Relaxed structures from a DFT study of interstitial F at the 1/2⟨110⟩ 60° dislocation in Al (Fm-3m)

They can include metastable forms and reference structures, such as a clean host or a free molecule. Learned potentials proposed many of the starting structures, and made any amorphous part.

The defect in the dipole's cell (Al630F), relaxed in PBEsol with the first 414 atoms held:
631
Lattice="43.3893 0 -0.7098 1.2841 27.7781 0.7352 0 0 8.5178" pbc="T T T"
Al 42.283 10.453 -0.291
Al 39.009 12.646 -0.262
Al 24.313 5.518 -0.17
Al 40.767 8.048 -0.192
Al 37.442 10.248 -0.186
Al 37.671 3.33 -0.068
Al 29.294 5.449 -0.14
Al 34.268 5.519 -0.109
Al 39.254 5.678 -0.104
Al 26.018 7.792 -0.125
Al 30.944 7.769 -0.119
Al 21.109 7.94 -0.125
Al 35.867 7.873 -0.133
Al 32.569 10.109 -0.125
Al 22.811 10.21 -0.08
Al 41.154 1.187 -0.003
Al 42.734 3.523 -0.03
Al 2.209 8.272 0.344
Al 3.698 10.674 0.251
Al 0.896 5.864 0.652
Al 2.873 1.386 0.794
Al 4.491 3.717 0.83
Al 44.328 24.488 0.819
Al 40.845 26.63 0.753
Al 41.233 19.77 0.943
Al 42.745 22.14 0.854
Al 8.019 1.49 0.991
Al 42.991 15.171 1.014
Al 18.273 1.177 1.109
Al 13.153 1.408 1.09
Al 9.747 3.768 1.118
Al 6.125 5.994 1.135
Al 41.42 12.756 1.096
Al 20.053 3.373 1.179
Al 14.944 3.61 1.175
Al 21.814 5.596 1.242
Al 43.195 8.152 1.166
Al 39.868 10.345 1.187
Al 35.153 3.246 1.332
Al 26.805 5.466 1.262
Al 31.78 5.468 1.298
Al 36.758 5.592 1.316
Al 16.768 5.804 1.251
Al 41.759 5.77 1.322
Al 11.492 6.012 1.274
Al 28.48 7.762 1.299
Al 33.406 7.808 1.298
Al 23.559 7.853 1.292
Al 18.676 8.045 1.302
Al 38.322 7.954 1.264
Al 13.914 8.303 1.338
Al 25.244 10.131 1.331
Al 35.008 10.167 1.269
Al 38.609 1.086 1.392
Al 40.196 3.424 1.367
Al 9.278 8.399 1.398
Al 20.391 10.314 1.353
Al 15.6 10.571 1.396
Al 22.07 12.585 1.393
Al 17.28 12.84 1.433
Al 10.841 10.766 1.463
Al 12.485 13.056 1.479
Al 18.94 15.113 1.468
Al 14.131 15.335 1.505
Al 9.285 15.421 1.545
Al 15.8 17.611 1.541
Al 2.543 26.828 1.519
Al 4.59 8.361 1.597
Al 6.091 10.733 1.584
Al 7.673 13.087 1.55
Al 4.438 15.35 1.617
Al 1.169 17.57 1.647
Al 6.042 17.709 1.586
Al 10.927 17.733 1.557
Al 2.744 19.945 1.594
Al 17.502 19.881 1.586
Al 12.593 20.028 1.586
Al 7.667 20.05 1.58
Al 4.342 22.299 1.57
Al 14.298 22.302 1.631
Al 9.317 22.37 1.6
Al 5.97 24.639 1.578
Al 7.621 26.969 1.622
Al 2.851 12.971 1.67
Al 16.026 24.549 1.694
Al 10.992 24.67 1.651
Al 12.698 26.944 1.728
Al 1.298 10.569 1.763
Al 17.784 26.762 1.766
Al 1.9 3.621 2.147
Al 0.314 1.288 2.159
Al 3.465 5.945 2.217
Al 41.802 24.394 2.223
Al 43.389 26.731 2.198
Al 5.437 1.463 2.298
Al 43.678 19.864 2.326
Al 7.12 3.751 2.441
Al 43.83 12.869 2.449
Al 42.132 17.473 2.403
Al 15.714 1.298 2.523
Al 10.59 1.477 2.476
Al 42.283 10.453 2.548
Al 40.58 15.061 2.495
Al 17.508 3.488 2.596
Al 12.357 3.721 2.583
Al 40.767 8.048 2.648
Al 39.009 12.646 2.577
Al 29.294 5.449 2.7
Al 24.312 5.518 2.669
Al 34.268 5.519 2.73
Al 19.304 5.694 2.663
Al 39.254 5.678 2.736
Al 14.176 5.92 2.684
Al 8.78 6.023 2.666
Al 26.018 7.792 2.714
Al 30.943 7.769 2.72
Al 21.109 7.94 2.714
Al 35.867 7.873 2.706
Al 16.274 8.166 2.736
Al 32.569 10.109 2.714
Al 37.442 10.248 2.653
Al 41.154 1.187 2.837
Al 37.671 3.33 2.771
Al 42.734 3.523 2.809
Al 11.592 8.408 2.785
Al 22.811 10.21 2.76
Al 17.988 10.436 2.791
Al 13.221 10.698 2.846
Al 19.672 12.708 2.832
Al 6.946 8.365 2.88
Al 8.466 10.761 2.934
Al 14.886 12.964 2.875
Al 10.078 13.096 2.929
Al 16.541 15.235 2.907
Al 11.711 15.399 2.942
Al 18.22 17.507 2.947
Al 5.264 13.044 3.023
Al 6.861 15.402 2.995
Al 3.602 17.651 3.031
Al 8.484 17.739 2.988
Al 13.367 17.689 2.969
Al 5.204 20.01 3.003
Al 15.051 19.967 3.008
Al 10.131 20.057 3.002
Al 1.852 22.226 2.984
Al 6.83 22.35 3.002
Al 11.806 22.353 3.037
Al 3.457 24.572 2.968
Al 8.481 24.676 3.034
Al 5.082 26.911 2.983
Al 3.698 10.674 3.091
Al 2.017 15.271 3.087
Al 16.796 22.224 3.058
Al 13.506 24.626 3.097
Al 10.161 26.978 3.105
Al 2.209 8.272 3.184
Al 15.237 26.868 3.173
Al 0.896 5.864 3.491
Al 2.873 1.386 3.633
Al 40.845 26.63 3.592
Al 4.491 3.717 3.669
Al 42.745 22.14 3.694
Al 44.328 24.488 3.658
Al 8.019 1.49 3.83
Al 41.233 19.77 3.782
Al 18.273 1.177 3.948
Al 13.153 1.408 3.929
Al 41.42 12.756 3.935
Al 42.991 15.171 3.853
Al 20.053 3.373 4.018
Al 14.944 3.61 4.014
Al 9.747 3.768 3.958
Al 6.125 5.994 3.974
Al 43.195 8.152 4.005
Al 39.868 10.345 4.027
Al 26.805 5.466 4.102
Al 31.78 5.468 4.137
Al 21.814 5.596 4.082
Al 16.768 5.804 4.09
Al 11.492 6.012 4.114
Al 28.48 7.762 4.138
Al 33.406 7.808 4.137
Al 23.559 7.853 4.131
Al 18.676 8.045 4.142
Al 38.322 7.954 4.104
Al 35.008 10.167 4.108
Al 38.609 1.086 4.231
Al 35.153 3.246 4.171
Al 40.196 3.424 4.206
Al 36.758 5.592 4.155
Al 41.759 5.77 4.161
Al 13.914 8.303 4.177
Al 9.278 8.399 4.238
Al 25.244 10.131 4.17
Al 20.391 10.314 4.192
Al 15.6 10.571 4.235
Al 22.07 12.585 4.233
Al 10.841 10.766 4.302
Al 17.28 12.84 4.272
Al 12.485 13.056 4.318
Al 18.94 15.113 4.308
Al 14.131 15.335 4.344
Al 4.59 8.361 4.436
Al 6.091 10.733 4.423
Al 7.673 13.087 4.389
Al 9.285 15.421 4.384
Al 15.8 17.611 4.38
Al 6.042 17.709 4.425
Al 10.927 17.733 4.397
Al 2.744 19.945 4.433
Al 17.502 19.881 4.426
Al 12.593 20.028 4.425
Al 7.667 20.05 4.419
Al 4.342 22.299 4.409
Al 9.317 22.37 4.44
Al 5.97 24.639 4.417
Al 2.543 26.828 4.358
Al 2.851 12.971 4.509
Al 4.438 15.35 4.456
Al 1.169 17.57 4.487
Al 14.298 22.302 4.47
Al 16.026 24.549 4.533
Al 10.992 24.67 4.49
Al 7.621 26.969 4.461
Al 1.298 10.569 4.602
Al 17.784 26.762 4.605
Al 12.698 26.944 4.567
Al 0.314 1.288 4.998
Al 1.9 3.621 4.986
Al 43.389 26.731 5.037
Al 5.437 1.463 5.137
Al 3.465 5.945 5.056
Al 41.802 24.394 5.062
Al 42.132 17.473 5.243
Al 43.678 19.864 5.165
Al 10.59 1.477 5.316
Al 7.12 3.751 5.281
Al 43.83 12.869 5.289
Al 40.58 15.061 5.334
Al 15.714 1.298 5.362
Al 17.508 3.488 5.436
Al 12.357 3.721 5.422
Al 42.283 10.453 5.387
Al 39.009 12.646 5.417
Al 29.294 5.449 5.539
Al 24.312 5.518 5.508
Al 19.304 5.694 5.502
Al 14.176 5.92 5.523
Al 8.78 6.023 5.506
Al 35.867 7.873 5.545
Al 40.767 8.048 5.487
Al 37.442 10.248 5.493
Al 37.671 3.33 5.61
Al 42.734 3.523 5.648
Al 34.268 5.519 5.57
Al 39.254 5.678 5.575
Al 26.018 7.792 5.553
Al 30.944 7.769 5.56
Al 21.109 7.94 5.553
Al 16.274 8.166 5.576
Al 11.592 8.408 5.624
Al 32.569 10.109 5.554
Al 22.811 10.21 5.599
Al 17.988 10.436 5.63
Al 41.154 1.187 5.676
Al 6.946 8.365 5.72
Al 13.221 10.698 5.685
Al 19.672 12.708 5.671
Al 14.886 12.964 5.714
Al 16.541 15.235 5.746
Al 8.466 10.761 5.773
Al 10.078 13.096 5.768
Al 6.861 15.402 5.835
Al 11.711 15.399 5.781
Al 18.22 17.507 5.787
Al 8.484 17.739 5.827
Al 13.367 17.689 5.809
Al 5.204 20.01 5.842
Al 15.051 19.967 5.847
Al 10.131 20.057 5.841
Al 1.852 22.226 5.823
Al 6.83 22.35 5.841
Al 3.457 24.572 5.807
Al 5.082 26.911 5.823
Al 3.698 10.674 5.93
Al 5.264 13.044 5.863
Al 2.017 15.271 5.926
Al 3.602 17.651 5.871
Al 16.796 22.224 5.897
Al 11.806 22.353 5.877
Al 13.506 24.626 5.936
Al 8.481 24.676 5.873
Al 10.161 26.978 5.945
Al 2.209 8.272 6.023
Al 15.237 26.868 6.012
Al 0.896 5.864 6.33
Al 40.845 26.63 6.432
Al 2.873 1.386 6.472
Al 4.491 3.717 6.508
Al 42.745 22.14 6.533
Al 44.328 24.488 6.497
Al 41.233 19.77 6.622
Al 8.019 1.49 6.669
Al 42.991 15.171 6.692
Al 18.273 1.177 6.787
Al 13.153 1.408 6.769
Al 9.747 3.768 6.797
Al 6.125 5.994 6.814
Al 43.195 8.152 6.845
Al 41.42 12.756 6.775
Al 20.053 3.373 6.858
Al 14.944 3.61 6.853
Al 26.805 5.466 6.941
Al 21.814 5.596 6.921
Al 16.768 5.804 6.929
Al 38.322 7.954 6.943
Al 35.008 10.167 6.948
Al 39.868 10.345 6.866
Al 35.153 3.246 7.01
Al 40.196 3.424 7.046
Al 31.78 5.468 6.976
Al 36.758 5.592 6.995
Al 41.759 5.77 7
Al 11.493 6.012 6.953
Al 28.48 7.762 6.977
Al 33.406 7.808 6.976
Al 23.559 7.853 6.971
Al 18.676 8.045 6.981
Al 13.914 8.303 7.016
Al 25.244 10.131 7.01
Al 20.391 10.314 7.032
Al 38.609 1.086 7.071
Al 9.278 8.399 7.077
Al 15.6 10.571 7.074
Al 10.841 10.766 7.142
Al 22.07 12.585 7.072
Al 17.28 12.84 7.112
Al 18.94 15.113 7.147
Al 7.673 13.087 7.228
Al 12.485 13.056 7.157
Al 14.131 15.335 7.183
Al 9.285 15.421 7.223
Al 15.8 17.611 7.219
Al 10.927 17.733 7.236
Al 4.342 22.299 7.248
Al 2.543 26.828 7.197
Al 4.59 8.361 7.275
Al 6.091 10.733 7.262
Al 2.851 12.971 7.348
Al 4.438 15.35 7.295
Al 1.169 17.57 7.326
Al 6.042 17.709 7.265
Al 2.744 19.945 7.273
Al 17.502 19.881 7.265
Al 12.593 20.028 7.264
Al 7.667 20.05 7.258
Al 14.298 22.302 7.31
Al 9.317 22.37 7.279
Al 5.97 24.639 7.256
Al 10.992 24.67 7.33
Al 7.621 26.969 7.301
Al 1.298 10.569 7.442
Al 16.026 24.549 7.372
Al 17.784 26.762 7.445
Al 12.698 26.944 7.406
Al 0.314 1.288 7.838
Al 1.9 3.621 7.826
Al 3.465 5.945 7.895
Al 41.802 24.394 7.901
Al 43.389 26.731 7.876
Al 5.437 1.463 7.977
Al 43.678 19.864 8.005
Al 7.12 3.751 8.12
Al 43.83 12.869 8.128
Al 42.132 17.473 8.082
Al 15.714 1.298 8.202
Al 10.59 1.477 8.155
Al 40.58 15.061 8.174
Al 17.508 3.488 8.275
Al 12.357 3.721 8.262
Al 19.304 5.694 8.341
Al 8.78 6.023 8.345
Al 14.176 5.92 8.362
Al 16.274 8.166 8.415
Al 11.592 8.408 8.464
Al 17.988 10.436 8.47
Al 13.221 10.698 8.524
Al 19.672 12.708 8.511
Al 6.946 8.365 8.559
Al 8.466 10.761 8.613
Al 14.886 12.964 8.553
Al 10.078 13.096 8.607
Al 16.541 15.235 8.586
Al 11.711 15.399 8.621
Al 18.22 17.507 8.626
Al 13.367 17.689 8.648
Al 3.457 24.572 8.647
Al 5.264 13.044 8.702
Al 6.861 15.402 8.674
Al 3.602 17.651 8.71
Al 8.484 17.739 8.667
Al 5.204 20.01 8.681
Al 15.051 19.967 8.687
Al 10.131 20.057 8.68
Al 1.852 22.226 8.663
Al 16.796 22.224 8.737
Al 6.83 22.35 8.681
Al 11.806 22.353 8.716
Al 8.481 24.676 8.713
Al 5.082 26.911 8.662
Al 2.017 15.271 8.766
Al 13.506 24.626 8.776
Al 10.161 26.978 8.784
Al 15.237 26.868 8.852
Al 20.82 1.074 -0.304
Al 25.922 0.862 -0.243
Al 27.627 3.133 -0.165
Al 22.588 3.278 -0.229
Al 34.18 12.462 -0.173
Al 30.98 0.832 -0.102
Al 32.63 3.176 -0.097
Al 27.684 10.081 -0.1
Al 29.326 12.379 -0.099
Al 36.073 1.003 -0.039
Al 24.476 12.483 -0.049
Al 28.867 23.964 0.308
Al 23.601 24.249 0.28
Al 25.432 26.432 0.376
Al 30.604 26.25 0.594
Al 35.771 26.463 0.733
Al 34.227 24.147 0.768
Al 39.296 24.304 0.805
Al 32.908 21.776 0.911
Al 37.804 21.956 0.881
Al 39.719 17.364 1.031
Al 36.408 19.559 1.041
Al 23.373 0.964 1.133
Al 38.173 14.952 1.125
Al 34.921 17.144 1.149
Al 25.114 3.188 1.215
Al 36.598 12.547 1.203
Al 33.357 14.762 1.236
Al 28.455 0.792 1.252
Al 30.123 3.132 1.292
Al 30.127 10.069 1.307
Al 26.898 12.411 1.348
Al 31.754 12.401 1.286
Al 28.534 14.692 1.344
Al 30.147 17.002 1.306
Al 31.647 19.411 1.263
Al 33.512 0.9 1.361
Al 23.724 14.86 1.415
Al 25.382 17.132 1.435
Al 20.62 17.383 1.504
Al 27.056 19.407 1.477
Al 22.333 19.66 1.55
Al 24.238 21.923 1.615
Al 19.263 22.129 1.637
Al 28.992 21.638 1.658
Al 26.176 24.121 1.707
Al 21.066 24.354 1.703
Al 22.865 26.554 1.781
Al 28.013 26.299 1.853
Al 31.424 23.831 2.063
Al 33.139 26.305 2.102
Al 36.786 24.226 2.215
Al 38.321 26.549 2.166
Al 35.363 21.869 2.31
Al 40.275 22.045 2.292
Al 38.81 19.664 2.401
Al 20.822 1.074 2.536
Al 37.312 17.257 2.506
Al 34.024 19.451 2.541
Al 25.921 0.857 2.594
Al 22.589 3.278 2.61
Al 35.768 14.848 2.597
Al 32.527 17.059 2.646
Al 30.976 0.816 2.732
Al 27.625 3.132 2.673
Al 32.63 3.173 2.741
Al 27.684 10.081 2.739
Al 29.326 12.38 2.74
Al 34.18 12.461 2.666
Al 30.947 14.698 2.712
Al 36.074 1.004 2.797
Al 24.478 12.482 2.789
Al 26.121 14.752 2.803
Al 27.759 17.009 2.798
Al 29.374 19.271 2.839
Al 21.332 14.981 2.863
Al 23.004 17.255 2.895
Al 24.702 19.531 2.938
Al 19.925 19.771 2.991
Al 21.735 22.025 3.043
Al 26.651 21.79 3.081
Al 23.602 24.25 3.123
Al 18.543 24.454 3.121
Al 28.716 23.977 3.217
Al 25.431 26.433 3.219
Al 20.322 26.658 3.194
Al 30.589 26.203 3.419
Al 34.232 24.142 3.596
Al 39.299 24.305 3.646
Al 35.772 26.463 3.566
Al 32.906 21.769 3.702
Al 37.817 21.954 3.728
Al 39.718 17.365 3.87
Al 36.408 19.562 3.879
Al 23.37 0.968 3.973
Al 36.597 12.547 4.043
Al 38.173 14.952 3.965
Al 34.922 17.148 3.988
Al 30.256 21.825 3.992
Al 28.459 0.79 4.083
Al 30.125 3.128 4.13
Al 25.115 3.189 4.055
Al 30.128 10.071 4.146
Al 31.754 12.4 4.125
Al 33.358 14.755 4.074
Al 31.693 19.347 4.11
Al 33.528 0.915 4.197
Al 26.895 12.408 4.187
Al 28.529 14.683 4.183
Al 30.148 16.966 4.167
Al 23.722 14.858 4.255
Al 25.383 17.124 4.275
Al 20.619 17.38 4.345
Al 27.035 19.372 4.303
Al 22.324 19.653 4.388
Al 24.172 21.916 4.463
Al 19.265 22.128 4.475
Al 21.063 24.354 4.542
Al 26.177 24.132 4.574
Al 22.868 26.554 4.621
Al 28.011 26.312 4.708
Al 31.64 24.004 4.94
Al 33.2 26.355 4.94
Al 38.317 26.547 5.004
Al 35.345 21.872 5.149
Al 40.277 22.045 5.134
Al 36.779 24.225 5.05
Al 38.81 19.663 5.241
Al 37.312 17.258 5.345
Al 25.922 0.862 5.435
Al 20.82 1.074 5.375
Al 22.587 3.278 5.448
Al 35.767 14.848 5.437
Al 34.04 19.455 5.385
Al 27.628 3.13 5.512
Al 34.18 12.464 5.507
Al 32.543 17.034 5.492
F 29.392 21.291 5.527
Al 30.986 0.836 5.571
Al 36.078 1.004 5.637
Al 32.63 3.18 5.579
Al 27.682 10.08 5.577
Al 29.325 12.376 5.578
Al 24.477 12.481 5.629
Al 30.947 14.685 5.558
Al 26.121 14.755 5.644
Al 27.765 17.012 5.645
Al 21.331 14.98 5.703
Al 23.006 17.252 5.733
Al 29.348 19.378 5.654
Al 24.687 19.522 5.778
Al 19.928 19.77 5.832
Al 26.623 21.767 5.866
Al 21.728 22.026 5.892
Al 23.599 24.253 5.965
Al 18.544 24.454 5.961
Al 20.32 26.66 6.032
Al 28.873 24 6.05
Al 25.428 26.439 6.061
Al 30.612 26.269 6.259
Al 34.245 24.14 6.442
Al 35.781 26.464 6.405
Al 32.836 21.782 6.51
Al 39.297 24.306 6.485
Al 37.807 21.958 6.566
Al 39.719 17.364 6.709
Al 36.409 19.564 6.722
Al 23.371 0.968 6.813
Al 38.173 14.952 6.803
Al 34.924 17.147 6.831
Al 28.462 0.8 6.93
Al 25.115 3.19 6.894
Al 36.598 12.548 6.88
Al 33.358 14.758 6.919
Al 31.683 19.33 6.925
Al 33.535 0.922 7.038
Al 30.126 3.133 6.97
Al 30.126 10.07 6.986
Al 26.896 12.41 7.024
Al 31.754 12.4 6.968
Al 28.531 14.686 7.022
Al 30.141 16.988 6.987
Al 23.723 14.859 7.095
Al 25.384 17.129 7.114
Al 27.035 19.39 7.142
Al 20.619 17.382 7.182
Al 22.329 19.655 7.233
Al 24.188 21.92 7.298
Al 19.264 22.128 7.318
Al 26.204 24.126 7.389
Al 21.061 24.354 7.382
Al 28.021 26.315 7.54
Al 22.866 26.554 7.458
Al 31.674 24.082 7.75
Al 33.223 26.381 7.783
Al 38.314 26.545 7.845
Al 36.771 24.219 7.896
Al 30.538 21.689 8.016
Al 35.311 21.873 7.977
Al 40.278 22.045 7.973
Al 38.809 19.665 8.081
Al 37.315 17.256 8.184
Al 34.03 19.448 8.227
Al 35.768 14.848 8.277
Al 32.525 17.065 8.337
Al 30.946 14.701 8.392
Al 26.12 14.754 8.481
Al 21.332 14.983 8.542
Al 27.757 17.019 8.487
Al 29.331 19.327 8.462
Al 23.004 17.258 8.571
Al 24.709 19.538 8.623
Al 19.927 19.77 8.671
Al 26.702 21.781 8.653
Al 21.732 22.026 8.732
Al 18.543 24.455 8.8
Al 20.322 26.658 8.872
